Relaxed structures: amorphous In74Al18W8 oxide

A learned potential made each cell by melting and quenching, and DFT then relaxed it at 0 K.

A cell of the glass, with its volume free (Al7In29O63W3), relaxed in r2SCAN+rVV10:
102
Lattice="10.8986 0 0 0 10.8986 0 0 0 10.8986" pbc="T T T"
O 0.966 5.539 0.126
O 6.435 10.479 0.061
O 10.773 2.94 0.241
O 3.829 10.386 0.296
O 7.234 3.576 0.416
O 4.09 4.7 0.378
In 8.336 9.732 0.382
O 2.398 2.487 0.592
In 8.772 2.132 0.739
Al 0.947 1.45 1.011
O 9.292 6.388 1.025
In 2.295 9.233 1.128
In 5.205 0.848 1.239
O 3.335 7.412 1.426
Al 3.405 3.601 1.525
In 10.511 4.661 1.496
O 0.622 8.024 1.917
O 10.306 1.246 2.039
O 7.201 1.122 2.108
O 4.806 2.712 2.095
O 1.646 0.071 2.153
O 8.948 3.589 2.434
O 8.835 9.414 2.357
In 6.681 3.503 2.499
O 6.11 5.552 2.505
O 6.358 8.39 2.802
O 2.777 4.539 2.916
In 2.112 6.614 2.876
In 9.727 7.468 3.048
O 4.501 10.873 3.114
O 0.07 5.627 3.271
In 10.542 10.491 3.284
O 2.512 2.008 3.45
In 7.144 10.323 3.405
W 6.123 6.846 3.708
W 2.865 0.207 3.87
O 2.364 9.342 3.982
In 9.165 2.391 4.109
O 4.348 7.114 4.132
O 8.07 6.842 4.151
Al 3.051 3.442 4.301
O 7.187 2.93 4.421
O 10.369 8.833 4.504
O 8.814 0.399 4.55
O 0.896 0.397 4.897
O 1.82 6.682 4.949
O 4.423 3.506 5.334
In 0.389 5.075 5.299
O 6.477 9.838 5.306
O 6.289 6.034 5.444
O 3.383 0.607 5.594
Al 3.37 7.188 5.594
O 10.187 3.238 5.685
O 1.889 3.614 5.665
In 0.971 9.142 5.827
Al 8.071 6.259 5.909
O 9.85 6.461 6.062
In 6.252 3.134 6.196
O 3.4 8.763 6.369
In 7.979 10.798 6.43
In 1.351 1.571 6.603
In 4.879 10.328 6.605
O 8.123 4.544 6.661
O 3.878 6.083 6.785
O 6.091 1.161 7.037
In 3.397 4.096 7.216
O 7.495 7.252 7.316
O 8.418 1.9 7.372
O 1.007 7.686 7.412
W 9.36 3.449 7.601
O 1.194 10.479 7.567
O 0.008 4.791 7.743
Al 10.597 6.572 7.657
O 9.24 9.715 7.695
In 5.649 6.3 7.772
O 5.45 4.028 7.914
O 10.806 2.213 8.189
O 2.572 2.34 8.189
O 6.682 9.732 8.202
In 2.564 8.781 8.335
Al 8.13 8.476 8.431
O 4.028 10.343 8.557
O 2.599 4.972 8.94
O 9.575 7.049 9.006
In 10.528 10.893 9.016
In 6.729 0.833 9.068
O 4.287 7.555 9.107
O 8.853 4.069 9.208
In 1.126 3.689 9.55
In 3.12 0.98 9.713
O 6.224 5.801 9.711
In 5.346 9.072 9.945
O 8.645 0.787 10.024
O 5.134 1.813 10.076
In 5.549 3.884 10.069
O 7.487 8.152 10.107
O 1.854 8.206 10.183
In 8.107 5.977 10.282
O 1.146 0.527 10.379
In 3.077 6.33 10.485
O 10.164 9.405 10.479
In 10.866 7.48 10.776

A cell of the glass, with its volume free (Al7In29O63W3), relaxed in r2SCAN+rVV10:
102
Lattice="10.9658 0 0 0 10.9658 0 0 0 10.9658" pbc="T T T"
In 10.94 5.126 0.117
In 3.256 9.908 0.167
O 5.113 10.766 0.158
O 10.943 9.172 0.256
O 1.911 0.7 0.403
In 7.458 6.844 0.481
O 1.685 3.604 0.633
Al 5.82 3.787 0.731
O 5.698 5.556 0.884
O 9.769 3.507 1.06
O 3.188 5.876 1.099
In 6.766 9.893 1.067
O 7.834 0.778 1.275
In 0.431 2.114 1.41
O 4.451 2.845 1.627
O 6.289 8.017 1.778
O 2.53 8.962 1.753
O 10.272 0.434 1.9
O 0.502 6.138 1.851
O 6.811 3.289 2.124
In 0.654 9.835 2.133
In 2.882 4.089 2.349
O 8.289 6.113 2.374
In 2.197 7.152 2.69
In 8.589 4.102 2.85
W 8.707 0.699 3.055
Al 5.653 2.286 3.053
O 7.358 10.108 3.108
O 1.685 2.575 3.284
In 10.089 6.714 3.339
O 4.746 0.725 3.378
O 9.417 2.292 3.498
O 0.465 8.308 3.574
In 6.978 7.851 3.729
O 7.077 1.417 3.91
O 1.418 10.758 3.9
O 2.374 5.325 3.961
O 4.977 3.417 4.295
O 5.822 6.097 4.326
O 9.441 10.673 4.336
Al 6.099 10.847 4.297
In 2.962 1.068 4.372
O 10.197 4.817 4.36
O 2.803 8.1 4.557
O 8.766 7.544 4.71
O 5.69 9.147 4.739
Al 1.522 9.301 4.95
In 1.036 3.717 5.007
O 7.514 3.941 4.977
W 5.828 4.67 5.36
In 2.789 6.5 5.816
O 5.731 0.481 5.987
O 2.642 2.302 6.033
O 2.841 10.405 6.048
In 10.367 0.459 6.08
O 0.168 9.481 6.073
O 10.552 2.65 6.196
In 9.115 4.476 6.228
O 4.279 5.168 6.318
In 9.682 8.095 6.536
In 4.734 9.635 6.48
O 1.564 4.799 6.794
O 6.872 5.575 6.87
O 8.599 0.274 7.109
In 7.059 1.648 7.089
O 9.939 6.119 7.149
O 1.36 7.297 7.11
O 5.592 3.251 7.207
O 4.151 7.737 7.227
O 7.752 8.41 7.24
In 3.368 3.777 7.575
In 2.593 0.764 7.674
O 8.412 3.229 7.838
In 6.132 7.375 7.804
O 0.519 0.659 7.872
Al 0.534 5.869 7.977
In 10.892 2.657 8.363
O 5.66 9.708 8.427
In 6.75 4.338 8.636
In 2.531 7.891 8.694
In 8.026 9.893 8.661
O 2.1 2.65 8.763
O 10.027 9.057 8.757
O 4.184 1.198 9.006
O 10.951 4.539 9.086
O 3.306 5.652 9.054
O 2.332 9.91 9.211
O 7.11 0.893 9.31
Al 5.499 0.166 9.443
O 6.091 6.252 9.545
O 0.769 6.925 9.573
In 0.309 10.627 9.732
O 10.324 1.531 10.138
Al 10.324 7.922 10.118
O 4.573 3.969 10.296
O 3.995 7.816 10.386
O 7.148 3.617 10.505
O 7.758 8.898 10.512
In 3.144 2.354 10.583
W 4.294 6.005 10.585
O 9.34 6.562 10.64
In 8.438 2.079 10.736

A cell of the glass, with its volume free (Al7In27O60W3), relaxed in r2SCAN+rVV10:
97
Lattice="10.7904 0 0 0 10.7904 0 0 0 10.7904" pbc="T T T"
O 9.743 0.408 0.045
O 7.884 3.154 0.065
In 0.936 0.951 0.191
O 7.168 0.156 0.297
In 1.474 4.049 0.316
O 2.353 8.237 0.367
In 6.428 8.761 0.477
In 6.172 1.952 0.655
O 10.482 7.493 0.688
O 7.324 6.363 0.807
O 5.488 3.991 1.165
Al 9.413 3.174 1.379
O 8.233 9.046 1.38
Al 8.686 0.037 1.454
O 0.352 2.517 1.513
O 2.985 3.113 1.691
O 2.53 5.565 1.686
O 2.349 0.319 1.78
O 4.638 9.272 1.752
O 4.855 6.308 2.015
O 8.547 1.784 2.219
W 4.025 4.55 2.173
In 3.108 7.617 2.174
In 9.867 8.262 2.467
O 5.661 1.633 2.639
O 9.738 4.618 2.562
O 9.976 10.346 2.722
In 6.864 6.106 2.87
In 4.3 0.16 3.021
In 1.634 1.978 3.122
O 0.449 6.869 3.314
O 8.507 7.213 3.68
In 7.271 2.197 3.816
O 7.332 9.931 3.83
O 1.286 4.075 3.916
O 4.142 4.412 3.922
O 7.048 4.333 3.978
W 10.778 5.256 4.044
O 3.133 7.626 4.178
O 6.111 7.547 4.309
Al 9.813 0.091 4.39
O 3.275 1.611 4.39
O 0.236 1.364 4.51
O 4.381 9.959 4.824
Al 4.623 8.215 4.936
W 7.749 8.603 4.91
O 9.487 9.293 5.203
O 8.657 1.187 5.287
O 9.623 4.437 5.252
In 4.514 3.06 5.438
O 6.205 1.883 5.593
O 0.767 6.137 5.789
In 7.452 4.892 5.992
In 2.058 7.791 6.019
In 3.066 0.295 6.121
In 10.299 2.547 6.14
O 1.433 9.752 6.109
O 8.044 6.851 6.216
O 6.888 9.165 6.41
O 5.421 4.632 6.506
O 4.229 7.777 6.587
Al 7.574 1.541 6.714
O 1.298 1.532 6.979
O 8.134 3.216 7.069
O 3.651 2.212 7.17
O 2.799 4.456 7.7
In 0.387 10.614 7.719
O 0.192 3.687 7.831
In 0.975 5.637 7.884
In 5.415 8.895 7.919
O 4.043 10.437 7.893
O 9.459 1.25 7.967
Al 1.996 2.841 7.993
Al 4.552 4.572 8.021
O 6.85 0.714 8.085
In 8.535 7.475 8.063
O 1.912 7.627 8.176
O 9.821 9.248 8.488
In 4.943 1.398 8.596
O 10.231 6.67 8.906
In 9.09 3.374 8.956
O 8.036 5.367 9.01
O 5.383 3.392 9.101
O 4.963 5.944 9.077
O 7.237 8.679 9.176
In 8.359 10.625 9.286
O 1.497 10.262 9.595
O 1.823 2.448 9.731
In 3.319 6.987 9.657
In 0.575 8.298 9.798
O 1.774 5.631 9.902
O 4.734 8.592 9.928
In 6.412 4.909 10.245
O 4.51 1.018 10.576
O 10.132 4.149 10.719
In 9.264 6.049 10.745
In 3.431 10.071 10.789

A cell of the glass, with its volume free (Al7In29O63W3), relaxed in r2SCAN+rVV10:
102
Lattice="10.8347 0 0 0 10.8347 0 0 0 10.8347" pbc="T T T"
In 7.512 3.362 0.051
O 8.131 5.378 0.1
O 0.256 6.28 0.16
O 5.507 10.722 0.533
O 5.73 7.96 0.723
O 0.511 8.981 0.832
In 4.037 1.329 0.96
O 9.687 3.152 1.068
In 9.267 9.068 1.101
O 2.501 10.679 1.071
O 5.16 5.281 1.162
O 5.939 2.66 1.296
In 1.888 4.108 1.295
O 2.845 7.192 1.278
Al 1.081 7.303 1.424
In 9.772 5.246 1.506
In 7.101 0.865 1.645
In 6.93 6.511 1.559
O 10.567 0.45 1.859
O 8.991 7.141 2.133
O 3.646 3.125 2.181
O 7.702 9.774 2.171
Al 1.241 10.108 2.223
In 5.592 9.304 2.425
O 0.985 5.683 2.483
W 5.203 4.113 2.567
O 7.12 4.629 2.559
W 10.185 2.067 2.707
O 1.069 2.739 2.684
O 5.352 0.542 3.023
O 8.341 1.876 3.04
O 1.201 8.375 3.036
O 9.779 4.088 3.407
In 3.002 7.077 3.413
O 6.475 7.566 3.47
O 4.441 5.501 3.625
O 1.873 0.047 3.722
O 3.999 8.905 3.671
O 5.845 3.274 4.144
In 8.478 7.759 4.124
O 9.663 9.462 4.205
O 10.487 1.547 4.449
In 7.988 3.683 4.459
In 0.413 5.131 4.547
Al 3.188 10.121 4.645
In 1.807 1.84 4.863
In 5.693 1.356 4.959
O 1.96 3.825 5.113
O 7.791 5.68 5.068
In 5.829 6.477 5.145
In 0.529 8.477 5.129
O 1.972 6.527 5.166
O 10.059 6.83 5.238
O 6.707 10.346 5.339
In 9.07 0.152 5.465
O 3.664 0.797 5.503
O 8.056 1.969 5.732
O 2.331 9.174 5.831
O 10.017 4.387 6.23
O 7.722 8.028 6.194
O 4.987 8.301 6.332
O 4.849 5.296 6.376
Al 8.952 5.858 6.539
In 2.821 4.994 6.602
O 10.693 10.018 6.662
W 6.495 9.261 6.84
O 0.886 1.833 6.9
O 5.72 2.158 6.891
Al 10.726 3.27 7.393
O 8.18 10.474 7.504
Al 0.903 0.247 7.642
O 7.674 5.175 7.625
In 3.049 8.413 7.594
In 4.097 1.319 7.909
In 7.63 1.729 7.86
O 3.529 3.462 7.919
In 5.678 4.327 7.986
O 9.669 6.836 7.975
O 5.484 10.44 7.997
O 2.69 6.441 8.109
O 2.556 10.656 8.129
O 1.053 4.253 8.306
O 9.506 2.563 8.449
In 9.742 9.073 8.415
O 6.751 8.322 8.491
O 0.984 8.421 8.762
In 0.723 6.29 8.954
O 6.536 2.879 9.197
In 7.741 6.569 9.177
O 0.121 0.067 9.265
Al 2.464 3.395 9.397
O 5.686 5.913 9.393
O 3.714 8.578 9.624
O 3.53 1.903 9.872
In 5.666 9.334 9.92
O 8.696 8.428 10.101
In 1.923 9.805 10.105
In 10.258 1.779 10.262
O 2.856 4.797 10.446
In 4.053 6.536 10.477
O 1.198 2.796 10.58
O 8.252 1.271 10.739

A cell of the glass, with its volume free (Al7In29O63W3), relaxed in r2SCAN+rVV10:
102
Lattice="11.0916 0 0 0 11.0916 0 0 0 11.0916" pbc="T T T"
In 9.721 6.529 0.038
O 2.973 2.755 0.102
O 6.428 0.546 0.274
O 1.617 8.502 0.329
In 1.39 4.074 0.378
In 5.488 7.599 0.568
In 8.708 9.276 0.829
O 9.357 0.148 0.877
O 5.691 3.653 0.979
O 3.633 10.657 0.955
O 8.069 2.629 1.125
In 2.287 1.129 1.285
O 0.202 6.056 1.293
W 1.807 7.084 1.348
O 3.655 7.033 1.493
In 7.451 4.675 1.584
O 8.715 7.408 1.808
In 9.965 2.707 1.915
In 4.414 4.957 1.865
In 7.545 0.735 2.058
O 0.885 2.553 2.098
O 2.399 4.924 2.118
O 5.721 8.978 2.094
O 6.154 6.193 2.192
Al 4.536 10.191 2.368
O 1.326 10.802 2.648
O 9.163 4.511 2.74
O 5.532 0.478 3.001
O 8.13 9.929 2.967
O 3.341 1.843 3.075
O 1.515 7.804 3.061
In 7.226 7.928 3.173
O 9.112 1.443 3.448
In 1.998 3.463 3.641
O 3.523 9.57 3.713
W 5.027 2.044 3.949
O 6.735 2.638 3.85
O 4.479 3.933 3.864
O 0.484 4.754 4.056
Al 9.925 5.289 4.113
W 1.593 9.863 4.112
O 10.982 9.439 4.474
In 9.33 10.636 4.534
In 1.297 6.503 4.938
O 10.213 6.845 4.904
O 3.456 6.238 5.005
O 6.339 7.837 4.977
In 8.585 2.664 5.106
In 4.273 8.132 5.16
O 1.816 0.061 5.388
O 9.1 4.572 5.513
Al 4.074 4.663 5.486
O 4.711 1.486 5.576
O 2.077 8.444 5.643
O 2.56 3.712 5.655
O 9.896 1.083 5.971
O 8.488 9.893 6.263
O 4.793 9.655 6.506
O 5.345 4.385 6.559
O 7.304 2.154 6.665
O 0.817 5.383 6.822
In 6.798 8.794 6.826
In 9.85 6.149 6.893
In 3.645 0.162 7.027
In 0.541 0.817 7.201
Al 1.558 3.638 7.156
Al 1.686 8.568 7.361
O 2.39 1.818 7.504
Al 6.47 3.493 7.477
In 8.371 0.635 7.579
O 0 2.874 7.733
O 0.106 7.917 7.687
O 5.664 7.336 7.8
O 8.373 7.367 7.792
O 1.929 10.172 8.004
O 7.808 4.5 8.105
O 2.775 7.441 8.193
In 9.544 8.963 8.476
O 7.318 10.167 8.488
O 10.226 10.962 8.507
O 2.448 4.203 8.589
In 1.361 6.015 8.813
O 5.615 2.897 8.927
Al 4.36 7.362 8.945
In 7.031 6.206 9.045
O 4.191 0.374 9.136
In 9.59 3.718 9.057
In 3.561 2.525 9.234
O 10.398 5.648 9.197
O 8.561 1.896 9.393
In 5.866 10.274 9.949
O 4.307 8.794 10.015
O 5.151 6.219 10.094
In 2.645 10.113 10.143
In 10.339 0.929 10.356
O 9.955 8.476 10.444
O 1.242 0.464 10.644
In 6.729 2.442 10.593
O 8.086 5.306 10.745
O 7.064 8.602 10.715
O 2.084 5.935 10.754
O 10.666 3.097 10.884

A cell of the glass, with its volume free (Al7In29O63W3), relaxed in r2SCAN+rVV10:
102
Lattice="11.0106 0 0 0 11.0106 0 0 0 11.0106" pbc="T T T"
O 7.575 6.887 0.317
In 0.072 5.999 0.432
In 0.641 9.257 0.386
In 6.219 10.216 0.463
O 2.496 8.519 0.872
O 0.796 0.22 0.997
O 3.963 2.644 0.974
O 5.154 8.054 0.976
W 5.94 6.443 1.108
O 4.322 10.611 1.262
O 7.056 3.746 1.465
In 2.747 0.975 1.578
O 7.674 9.59 1.696
O 4.439 5.534 1.828
O 1.517 5.686 1.828
In 8.906 7.949 1.893
O 9.415 2.893 1.998
In 2.891 4.116 1.991
O 9.69 6.052 2.157
O 0.116 8.462 2.306
O 1.606 2.55 2.395
In 3.75 9.111 2.606
O 7.11 1.229 2.676
O 6.693 6.435 2.787
W 7.565 2.89 2.949
O 2.302 10.653 3.42
In 10.926 2.404 3.504
In 1.285 7.064 3.47
In 0.233 10.05 3.634
In 7.24 10.185 3.669
O 3.314 7.436 3.827
In 4.865 5.908 3.871
O 8.97 8.993 3.887
O 6.209 3.613 4.009
In 9.514 5.288 4.034
O 5.342 9.367 3.986
O 3.604 4.229 4.071
O 10.14 0.637 4.175
O 8.888 3.343 4.334
O 0.483 5.518 4.65
O 4.492 1.353 4.782
Al 4.814 3.046 5.105
O 0.559 8.511 5.062
O 7.462 0.467 5.227
O 8.445 6.524 5.244
O 1.172 2.621 5.264
In 2.782 0.419 5.458
In 2.056 4.507 5.624
O 5.362 6.613 5.702
In 9.618 8.128 5.69
In 4.587 8.523 5.773
In 9.288 0.531 6.166
O 2.839 9.409 6.185
O 3.757 3.66 6.466
O 0.939 0.396 6.591
In 5.894 0.61 6.568
O 6.031 2.823 6.575
In 7.059 6.206 6.742
O 2.506 6.406 6.766
Al 0.666 2.213 6.943
O 6.12 9.412 6.937
O 9.639 9.717 7.017
O 9.909 2.24 7.124
O 3.98 0.499 7.33
In 1.056 9.335 7.26
O 0.837 4.095 7.493
O 8.673 4.99 7.539
In 7.905 3.063 7.601
O 10.645 7.502 7.624
O 7.599 1 7.901
Al 4.826 3.77 7.853
O 6.149 4.901 8.07
In 10.538 5.539 8.169
O 1.882 2.137 8.406
O 7.589 7.466 8.424
W 2.947 6.516 8.477
O 4.599 7.081 8.528
Al 6.582 8.963 8.562
Al 3.457 1.305 8.742
O 3.342 4.65 8.843
O 2.24 8.186 8.97
In 9.543 8.731 9.001
O 4.718 2.483 9.078
Al 1.68 3.874 9.127
O 0.295 9.98 9.308
O 7.879 9.869 9.512
Al 7.99 0.654 9.575
In 7.557 5.523 9.616
O 1.316 5.727 9.565
O 5.368 9.513 9.681
O 7.69 3.355 9.773
In 0.647 0.994 10.009
O 2.8 0.342 10.061
O 9.565 1.216 10.092
O 9.673 5.155 10.146
In 3.478 9.373 10.304
O 0.654 3.158 10.428
O 5.714 5.202 10.72
O 6.75 1.048 10.759
In 5.743 2.917 10.883
In 9.499 3.131 10.93
O 10.141 7.894 10.901
